Relaxed structures: P6/mmm NdGa2(0001) on Pbcn Mo2C(101)

6 cells of NdGa2(0001) on 2 of Mo2C(101), with [1-100] along [10-1]; the film is strained by −4.1% and −4.8% in the plane and +5.3% along its normal. The learned potential PET-MAD placed the film on the substrate, for up to three pairs of terminations. DFT then relaxed up to 6 Å on each side of the interface, with the rest of the substrate held and the rest of the film rigid, and the same atoms of each slab alone.

The interface (28 C, 36 Ga, 56 Mo and 18 Nd atoms), relaxed in r2SCAN+rVV10:
138
Lattice="0 7.0287 0 -12.0925 0 0 0 0 38.4" pbc="T T F"
C -8.188 1.471 6.905
C -2.142 1.471 6.905
Mo -6.776 2.897 7.076
Mo -0.73 2.897 7.076
C -6.728 4.933 7.114
C -0.682 4.933 7.114
Mo -6.812 6.962 7.45
Mo -0.766 6.962 7.45
Mo -9.61 0.191 7.591
Mo -3.564 0.191 7.591
Mo -8.371 4.948 8.516
Mo -2.325 4.948 8.516
Mo -11.341 4.888 8.642
Mo -5.294 4.888 8.642
C -9.844 3.489 8.715
C -3.797 3.489 8.715
C -11.332 6.982 8.807
C -5.286 6.982 8.807
Mo -11.36 2.062 9.025
Mo -8.353 2.062 9.022
Mo -5.314 2.062 9.025
Mo -2.307 2.062 9.022
Mo -9.819 6.817 10.259
Mo -6.808 6.837 10.29
Mo -3.772 6.817 10.259
Mo -0.761 6.837 10.29
C -6.804 1.879 10.527
C -0.757 1.879 10.527
C -8.315 5.366 10.54
C -2.269 5.366 10.54
Mo -6.748 3.959 10.793
Mo -0.702 3.959 10.793
Mo -9.8 3.913 10.866
Mo -3.753 3.913 10.866
Mo -11.356 1.71 12.027
Mo -8.333 1.744 11.99
Mo -5.31 1.71 12.027
Mo -2.286 1.744 11.99
C -9.809 0.278 12.288
C -3.763 0.278 12.288
C -11.353 3.792 12.288
C -5.307 3.792 12.288
Mo -11.356 5.874 12.548
Mo -5.31 5.874 12.548
Mo -8.333 5.84 12.585
Mo -2.286 5.84 12.585
Mo -0.756 3.606 13.736
Mo -9.769 3.678 13.682
Mo -6.759 3.635 13.792
Mo -3.786 3.663 13.805
C -8.302 2.183 14.009
C -6.751 5.734 14.041
C -0.785 5.699 14.027
C -2.316 2.195 14.055
Mo -9.768 0.709 14.33
Mo -6.734 0.786 14.337
Mo -0.763 0.766 14.275
Mo -3.797 0.736 14.371
Mo -11.39 5.545 15.443
Mo -8.309 5.605 15.473
Mo -2.344 5.586 15.495
Mo -5.355 5.545 15.611
C -11.319 0.604 15.722
C -9.822 4.173 15.716
C -5.289 0.633 15.906
Mo -11.329 2.7 15.926
C -3.833 4.109 15.939
Mo -8.369 2.699 16.028
Mo -2.327 2.646 16.113
Mo -5.455 2.748 16.171
Mo -0.752 0.431 17.114
Mo -9.884 0.366 17.221
Mo -6.925 0.459 17.231
Mo -3.679 0.477 17.253
C -0.62 2.582 17.318
C -8.351 5.972 17.554
C -2.267 6.008 17.568
C -6.946 2.483 17.673
Mo -9.883 4.601 17.743
Mo -0.677 4.634 17.694
Mo -6.893 4.527 17.881
Mo -3.628 4.553 17.968
Mo -8.905 2.256 18.602
Mo -1.832 2.252 18.846
Ga -5.341 6.581 19.053
Ga -11.448 0.916 19.462
Ga -11.419 3.345 19.686
Ga -1.497 6.708 19.657
Ga -9.424 6.707 19.88
Ga -7.229 0.76 20.19
Ga -3.601 0.816 20.247
Ga -5.435 4.502 20.209
Ga -3.536 3.214 20.433
Ga -9.394 4.353 20.448
Ga -1.417 4.407 20.388
Ga -7.319 3.167 20.462
Nd -9.462 1.978 22.248
Nd -1.369 2.014 22.255
Nd -11.461 5.587 22.31
Nd -3.424 5.596 22.348
Nd -5.413 2.028 22.449
Nd -7.423 5.59 22.355
Ga -11.464 0.872 24.498
Ga -7.434 0.872 24.498
Ga -3.403 0.872 24.498
Ga -11.464 3.209 24.499
Ga -7.433 3.209 24.499
Ga -3.403 3.209 24.499
Ga -9.449 4.386 24.498
Ga -5.418 4.386 24.498
Ga -1.387 4.386 24.498
Ga -9.449 6.723 24.499
Ga -5.418 6.723 24.499
Ga -1.387 6.723 24.499
Nd -9.443 2.039 26.809
Nd -5.412 2.039 26.809
Nd -1.381 2.039 26.809
Nd -11.459 5.554 26.809
Nd -7.428 5.554 26.809
Nd -3.397 5.554 26.809
Ga -11.461 0.869 29.148
Ga -7.431 0.869 29.148
Ga -3.4 0.869 29.148
Ga -9.446 4.383 29.148
Ga -5.415 4.383 29.148
Ga -1.384 4.383 29.148
Ga -11.462 3.206 29.172
Ga -7.431 3.206 29.172
Ga -3.4 3.206 29.172
Ga -9.446 6.721 29.172
Ga -5.415 6.721 29.172
Ga -1.385 6.721 29.172
Nd -9.449 2.039 31.267
Nd -5.418 2.039 31.267
Nd -1.388 2.039 31.267
Nd -11.465 5.554 31.267
Nd -7.434 5.554 31.267
Nd -3.403 5.554 31.267

The strained slab of P6/mmm NdGa2(0001) alone (36 Ga and 18 Nd atoms), relaxed in r2SCAN+rVV10:
54
Lattice="0 7.0287 0 -12.0925 0 0 0 0 25.6" pbc="T T F"
Ga -11.405 0.903 7.312
Ga -7.375 0.903 7.311
Ga -3.344 0.903 7.31
Ga -11.405 3.235 7.307
Ga -7.375 3.235 7.31
Ga -3.344 3.235 7.309
Ga -9.39 4.418 7.308
Ga -5.359 4.418 7.309
Ga -1.328 4.418 7.311
Ga -9.39 6.75 7.31
Ga -5.359 6.75 7.309
Ga -1.329 6.75 7.311
Nd -9.39 2.07 9.407
Nd -5.359 2.07 9.407
Nd -1.328 2.07 9.406
Nd -11.405 5.583 9.407
Nd -7.375 5.583 9.406
Nd -3.344 5.584 9.407
Ga -11.407 0.902 11.627
Ga -7.376 0.902 11.627
Ga -3.345 0.902 11.627
Ga -11.406 3.239 11.628
Ga -7.376 3.239 11.628
Ga -3.345 3.239 11.628
Ga -9.391 4.416 11.627
Ga -5.36 4.416 11.627
Ga -1.329 4.416 11.627
Ga -9.391 6.753 11.628
Ga -5.36 6.753 11.628
Ga -1.329 6.753 11.628
Nd -9.385 2.069 13.938
Nd -5.354 2.069 13.938
Nd -1.324 2.069 13.938
Nd -11.401 5.583 13.938
Nd -7.37 5.583 13.938
Nd -3.339 5.583 13.938
Ga -11.404 0.898 16.276
Ga -7.373 0.898 16.276
Ga -3.342 0.898 16.276
Ga -11.404 3.236 16.301
Ga -7.373 3.236 16.301
Ga -3.342 3.236 16.301
Ga -9.388 4.413 16.276
Ga -5.357 4.413 16.276
Ga -1.326 4.413 16.276
Ga -9.388 6.75 16.301
Ga -5.358 6.75 16.301
Ga -1.327 6.75 16.301
Nd -9.391 2.069 18.396
Nd -5.361 2.069 18.396
Nd -1.33 2.069 18.396
Nd -11.407 5.583 18.396
Nd -7.376 5.583 18.396
Nd -3.345 5.583 18.396

The interface (28 C, 36 Ga, 56 Mo and 18 Nd atoms), relaxed in r2SCAN+rVV10:
138
Lattice="0 7.0287 0 -12.0925 0 0 0 0 38.4" pbc="T T F"
C -8.216 1.522 7.06
C -2.17 1.522 7.06
Mo -9.82 2.809 7.204
Mo -3.774 2.809 7.204
Mo -6.723 2.997 7.28
Mo -0.677 2.997 7.28
C -6.76 5.011 7.334
C -0.714 5.011 7.334
Mo -6.91 0.011 7.722
Mo -0.863 0.011 7.722
Mo -9.688 0.204 7.844
Mo -3.642 0.204 7.844
Mo -8.36 4.959 8.746
Mo -2.313 4.959 8.746
Mo -11.366 4.918 8.861
Mo -5.319 4.918 8.861
C -9.825 3.468 9.078
C -3.778 3.468 9.078
C -11.366 6.984 9.081
C -5.32 6.984 9.081
Mo -11.399 2.04 9.317
Mo -5.353 2.04 9.317
Mo -8.299 1.981 9.353
Mo -2.253 1.981 9.353
Mo -9.813 6.823 10.537
Mo -3.767 6.823 10.537
Mo -6.807 6.833 10.573
Mo -0.76 6.833 10.573
C -8.326 5.369 10.804
C -2.28 5.369 10.804
C -6.796 1.877 10.851
C -0.75 1.877 10.851
Mo -9.811 3.92 11.125
Mo -3.765 3.92 11.125
Mo -6.775 3.964 11.098
Mo -0.728 3.964 11.098
Mo -11.356 1.71 12.312
Mo -8.333 1.744 12.275
Mo -5.31 1.71 12.312
Mo -2.286 1.744 12.275
C -9.809 0.278 12.572
C -3.763 0.278 12.572
C -11.353 3.792 12.572
C -5.307 3.792 12.572
Mo -11.356 5.874 12.833
Mo -5.31 5.874 12.833
Mo -8.333 5.84 12.87
Mo -2.286 5.84 12.87
Mo -6.797 3.622 14.012
Mo -0.744 3.634 14.046
Mo -9.804 3.683 14.033
Mo -3.746 3.68 13.992
C -8.339 2.208 14.344
C -6.798 5.712 14.312
C -0.735 5.732 14.31
C -2.283 2.199 14.351
Mo -9.817 0.738 14.628
Mo -3.767 0.733 14.619
Mo -6.792 0.768 14.576
Mo -0.74 0.779 14.615
Mo -11.396 5.55 15.833
Mo -8.345 5.606 15.761
Mo -5.317 5.576 15.756
Mo -2.267 5.613 15.78
C -3.763 4.146 16.013
C -11.35 0.63 16.098
C -5.318 0.605 16.084
C -9.851 4.123 16.102
Mo -11.44 2.728 16.338
Mo -5.302 2.686 16.273
Mo -8.379 2.626 16.392
Mo -2.338 2.649 16.38
Mo -9.762 0.414 17.426
Mo -6.797 0.485 17.526
Mo -3.778 0.486 17.495
Mo -0.778 0.492 17.52
C -6.802 2.464 17.775
C -0.766 2.525 17.817
Mo -6.781 4.475 17.84
C -8.236 6.031 17.874
C -2.289 6.1 17.855
Mo -3.9 4.722 17.963
Mo -0.864 4.563 18.123
Mo -9.741 4.665 18.061
Ga -9.156 2.433 19.173
Ga -5.057 2.627 19.153
Ga -11.267 6.303 19.373
Ga -5.199 0.235 19.791
Ga -0.965 2.468 19.858
Ga -7.27 6.041 19.987
Ga -3.075 6.131 20.047
Ga -3.036 3.684 20.192
Ga -11.078 3.855 20.181
Ga -9.296 0.333 20.337
Ga -7.203 3.593 20.329
Ga -1.01 0.202 20.521
Nd -7.122 1.334 22.182
Nd -3.177 1.394 22.169
Nd -5.129 4.901 22.15
Nd -1.083 4.871 22.221
Nd -9.168 4.952 22.229
Nd -11.171 1.467 22.305
Ga -9.165 0.227 24.383
Ga -5.134 0.227 24.383
Ga -1.103 0.227 24.383
Ga -9.164 2.564 24.384
Ga -5.133 2.564 24.384
Ga -1.103 2.564 24.384
Ga -11.18 3.742 24.383
Ga -7.149 3.742 24.383
Ga -3.118 3.742 24.383
Ga -11.18 6.079 24.384
Ga -7.149 6.079 24.384
Ga -3.118 6.079 24.384
Nd -11.174 1.395 26.694
Nd -7.143 1.395 26.694
Nd -3.112 1.395 26.694
Nd -9.159 4.909 26.694
Nd -5.128 4.909 26.694
Nd -1.097 4.909 26.694
Ga -9.161 0.224 29.033
Ga -5.131 0.224 29.033
Ga -1.1 0.224 29.033
Ga -11.177 3.738 29.033
Ga -7.146 3.738 29.033
Ga -3.115 3.738 29.033
Ga -9.162 2.562 29.058
Ga -5.131 2.562 29.058
Ga -1.1 2.562 29.058
Ga -11.177 6.076 29.058
Ga -7.146 6.076 29.058
Ga -3.116 6.076 29.058
Nd -11.18 1.395 31.152
Nd -7.149 1.395 31.152
Nd -3.119 1.395 31.152
Nd -9.165 4.909 31.152
Nd -5.134 4.909 31.152
Nd -1.103 4.909 31.152

The interface (28 C, 36 Ga, 56 Mo and 18 Nd atoms), relaxed in r2SCAN+rVV10:
138
Lattice="0 7.0287 0 -12.0925 0 0 0 0 38.4" pbc="T T F"
Mo -8.6 5.167 6.874
Mo -2.553 5.167 6.874
C -8.291 1.568 7.665
C -2.245 1.568 7.665
Mo -9.748 3.003 7.679
Mo -3.702 3.003 7.679
C -6.758 5.082 7.683
C -0.711 5.082 7.683
Mo -6.744 2.973 7.765
Mo -0.698 2.973 7.765
Mo -9.68 0.102 8.235
Mo -6.907 0.078 8.249
Mo -3.634 0.102 8.235
Mo -0.861 0.078 8.249
Mo -11.423 4.881 9.263
Mo -8.302 4.874 9.349
Mo -5.377 4.881 9.263
Mo -2.255 4.874 9.349
C -9.861 3.448 9.639
C -3.815 3.448 9.639
C -11.327 6.957 9.55
C -5.281 6.957 9.55
Mo -11.432 2.024 9.818
Mo -5.386 2.024 9.818
Mo -8.334 1.977 9.902
Mo -2.287 1.977 9.902
Mo -9.813 6.833 11.038
Mo -3.767 6.833 11.038
Mo -6.774 6.814 11.063
Mo -0.728 6.814 11.063
C -6.797 1.864 11.361
C -0.75 1.864 11.361
C -8.326 5.397 11.376
C -2.28 5.397 11.376
Mo -6.789 3.953 11.628
Mo -0.743 3.953 11.628
Mo -9.808 3.93 11.658
Mo -3.762 3.93 11.658
Mo -11.356 1.71 12.834
Mo -8.333 1.744 12.797
Mo -5.31 1.71 12.834
Mo -2.286 1.744 12.797
C -9.809 0.278 13.094
C -3.763 0.278 13.094
C -11.353 3.792 13.094
C -5.307 3.792 13.094
Mo -2.268 5.848 13.393
Mo -11.349 5.876 13.387
Mo -8.316 5.856 13.399
Mo -5.287 5.875 13.377
Mo -9.793 3.655 14.544
Mo -3.717 3.682 14.52
Mo -6.761 3.621 14.576
Mo -0.725 3.648 14.575
C -2.271 2.199 14.849
C -8.324 2.196 14.881
C -6.768 5.715 14.856
C -0.748 5.728 14.876
Mo -3.767 0.726 15.145
Mo -6.763 0.786 15.105
Mo -0.725 0.793 15.136
Mo -9.812 0.725 15.157
Mo -11.336 5.511 16.33
Mo -8.327 5.498 16.263
Mo -5.261 5.556 16.306
Mo -2.337 5.631 16.308
C -11.331 0.604 16.633
C -5.249 0.609 16.637
C -9.842 4.09 16.608
C -3.768 4.147 16.561
Mo -5.33 2.738 16.791
Mo -2.366 2.624 16.909
Mo -8.43 2.654 16.915
Mo -11.389 2.696 17.003
Mo -9.684 0.277 17.929
Mo -6.809 0.552 17.968
Mo -0.755 0.42 18.064
Mo -3.776 0.613 18.161
C -8.165 5.948 18.248
C -6.832 2.594 18.284
C -2.498 6.164 18.341
C -0.791 2.468 18.407
Mo -6.587 4.63 18.444
Mo -1.308 4.532 18.581
Ga -10.906 5.151 18.912
Ga -3.809 3.355 19.202
Ga -9.886 2.396 19.491
Ga -1.933 1.727 20.119
Ga -5.802 2.154 20.105
Ga -5.639 6.686 20.147
Ga -3.357 5.678 20.202
Ga -8.067 5.931 20.299
Ga -10.309 0.107 20.497
Ga -12.007 3.394 20.478
Ga -7.94 3.432 20.509
Ga -0.712 6.224 20.573
Nd -5.866 4.517 22.308
Nd -3.896 0.937 22.362
Nd -7.923 1.046 22.384
Nd -1.961 4.362 22.449
Nd -10.02 4.596 22.397
Nd -12.023 1.115 22.591
Ga -9.978 2.179 24.597
Ga -5.947 2.179 24.597
Ga -1.917 2.179 24.597
Ga -11.994 3.356 24.596
Ga -7.963 3.356 24.596
Ga -3.932 3.356 24.596
Ga -11.994 5.693 24.597
Ga -7.963 5.693 24.597
Ga -3.932 5.693 24.597
Ga -9.979 6.87 24.596
Ga -5.948 6.87 24.596
Ga -1.917 6.87 24.596
Nd -11.988 1.009 26.907
Nd -7.957 1.009 26.907
Nd -3.926 1.009 26.907
Nd -9.973 4.523 26.907
Nd -5.942 4.523 26.907
Nd -1.911 4.523 26.907
Ga -11.991 3.352 29.245
Ga -7.96 3.352 29.245
Ga -3.929 3.352 29.245
Ga -9.975 6.867 29.245
Ga -5.945 6.867 29.245
Ga -1.914 6.867 29.245
Ga -9.976 2.176 29.27
Ga -5.945 2.176 29.27
Ga -1.914 2.176 29.27
Ga -11.991 5.69 29.27
Ga -7.96 5.69 29.27
Ga -3.93 5.69 29.27
Nd -11.994 1.009 31.365
Nd -7.963 1.009 31.365
Nd -3.933 1.009 31.365
Nd -9.979 4.523 31.365
Nd -5.948 4.523 31.365
Nd -1.917 4.523 31.365
